Relaxed structures from a DFT study of Si on N's site next to Si on N's site in Si3N4 (P63/m); on the N site with 3 Si at 1.73 Å

They can include metastable forms, forms that only their symmetry keeps from distorting, and reference structures, such as a clean host or a free molecule. Many lattices were held, and may come from another functional. Learned potentials proposed many of the starting structures, and made any amorphous part.

A supercell with the defect (94 N and 74 Si atoms), relaxed in r2SCAN:
168
Lattice="0 -13.173 0 11.4082 -6.5865 0 -3.8027 6.5865 11.6245" pbc="T T T"
Si 3.802 -2.195 0.401
Si 5.761 -14.484 0.704
N 5.336 -12.812 0.722
N 8.951 -11.229 0.733
Si 7.394 -10.477 0.743
N -0.001 -8.781 0.74
N 4.812 -8.722 0.733
Si 9.179 -8.116 0.743
Si 6.241 -7.75 0.743
N 9.052 -6.392 0.733
N 5.249 -4.801 0.722
Si 3.589 -4.332 0.704
N 0.821 -2.142 0.722
Si 2.058 -0.94 0.704
N 8.768 -15.462 0.769
Si 10.058 -14.321 0.751
N 1.401 -11.019 0.769
Si -0.232 -10.474 0.751
N 7.605 -8.781 0.773
Si 1.581 -8.135 0.751
N 1.238 -6.448 0.769
N 10.412 -17.605 2.208
Si 7.915 -15.878 2.209
N 6.422 -15.02 2.205
N 9.969 -13.387 2.208
N 2.192 -13.273 2.205
Si 5.192 -11.951 2.196
Si 9.786 -11.669 2.188
Si 2.189 -11.55 2.21
N 3.8 -10.94 2.193
N 6.588 -10.941 2.209
Si 4.014 -9.226 2.189
N 9.984 -8.582 2.209
N 2.434 -8.525 2.208
N 6.243 -6.82 2.209
Si 1.303 -5.501 2.21
Si 9.015 -5.449 2.188
Si 6.066 -5.107 2.196
N 2.794 -4.637 2.205
N -0.031 -4.41 2.193
N 7.637 -4.406 2.193
Si 0.148 -2.699 2.196
N 3.802 -2.195 3.47
Si 5.419 -14.678 3.581
N 5.184 -12.955 3.613
N 8.972 -11.211 3.641
N 4.817 -8.749 3.641
N 9.026 -6.383 3.641
N 5.2 -4.597 3.613
Si 3.591 -3.94 3.58
N 1.022 -2.204 3.613
Si 2.396 -1.138 3.581
N 8.694 -15.4 3.676
Si 10.04 -14.323 3.671
N 1.385 -11.115 3.676
Si -0.221 -10.489 3.671
Si 7.401 -10.488 3.656
N 0 -8.781 3.677
N 7.605 -8.781 3.693
Si 1.589 -8.118 3.671
Si 9.185 -8.104 3.656
Si 6.229 -7.751 3.656
N 1.328 -6.414 3.676
N 2.785 -4.419 5.047
N 6.237 -1.964 5.047
N 2.385 -0.201 5.047
Si 5.179 -12.019 5.077
Si 2.213 -11.641 5.09
N 3.804 -10.977 5.086
N 6.584 -11.01 5.087
Si 4.018 -9.263 5.089
N 2.434 -8.545 5.123
N -1.421 -6.791 5.123
N 6.185 -6.782 5.087
Si 1.37 -5.434 5.09
Si 8.98 -5.434 5.089
Si -1.591 -5.059 5.089
Si 6.014 -5.061 5.078
N 0 -4.388 5.086
N 7.603 -4.391 5.086
Si 0.214 -2.676 5.077
Si 7.824 -2.681 5.09
N -1.362 -1.964 5.087
N -1.013 2.166 5.123
N 3.802 -2.195 6.429
N 5.217 -12.976 6.52
N 8.991 -11.116 6.506
Si 7.385 -10.489 6.53
N 4.889 -8.813 6.505
Si 9.193 -8.118 6.53
Si 6.237 -7.737 6.53
N 8.934 -6.413 6.505
N 5.167 -4.616 6.521
Si 3.594 -3.901 6.489
N 1.023 -2.165 6.521
Si 5.383 -1.522 6.489
Si 2.429 -1.162 6.489
N 8.62 -15.373 6.557
N 1.399 -11.192 6.557
Si -0.208 -10.529 6.588
N 7.605 -8.781 6.557
Si 1.616 -8.087 6.587
Si -1.41 -7.727 6.588
N 1.388 -6.364 6.557
N -0.001 -8.781 6.689
N 2.787 -4.349 7.944
N 6.176 -1.997 7.944
N 2.445 -0.238 7.944
Si 5.21 -12.041 7.979
N 3.835 -10.996 7.979
N 6.608 -11.027 7.982
Si 4.11 -9.294 7.968
N 2.614 -8.437 7.966
N 6.159 -6.795 7.982
N -1.606 -6.688 7.967
Si 1.393 -5.361 7.972
Si 5.98 -5.077 7.98
Si -1.61 -4.964 7.969
N 0.001 -4.352 7.98
N 7.572 -4.408 7.979
Si 7.749 -2.697 7.972
Si 0.217 -2.638 7.98
N -1.36 -1.935 7.982
Si -2.5 1.089 7.968
Si 2.265 1.476 7.972
N -1.01 1.955 7.966
Si 7.373 -10.474 9.435
N 4.965 -8.877 9.407
Si 6.254 -7.734 9.434
N 1.539 -6.224 9.444
N 5.147 -4.64 9.436
N -2.4 -4.433 9.408
Si 3.59 -3.89 9.415
N 3.802 -2.195 9.379
N 1.012 -2.136 9.436
Si -2.221 -1.548 9.435
Si 5.376 -1.531 9.415
Si 2.44 -1.164 9.415
N -2.566 0.14 9.407
N 5.247 0.192 9.436
N 1.445 1.78 9.444
N -2.985 4.447 9.444
N 7.605 -8.781 9.454
Si 1.956 -7.897 9.467
Si -1.745 -7.528 9.467
Si -0.213 2.254 9.466
Si -0.001 -8.782 9.777
Si 5.228 -12.047 10.897
N 3.851 -10.991 10.898
N 6.622 -11.023 10.904
Si 4.197 -9.299 10.9
N 2.861 -8.25 10.898
N 6.156 -6.808 10.904
N -1.892 -6.568 10.898
Si 1.409 -5.311 10.896
Si 5.965 -5.089 10.897
Si -1.651 -4.887 10.901
N 7.568 -4.425 10.898
N -0.012 -4.34 10.898
N 2.788 -4.293 10.892
Si 7.697 -2.708 10.896
Si 0.214 -2.62 10.897
N 6.126 -2.024 10.892
N -1.37 -1.925 10.904
N 2.492 -0.268 10.892
Si -2.547 1.016 10.9
Si 2.3 1.435 10.895
N -0.971 1.648 10.898
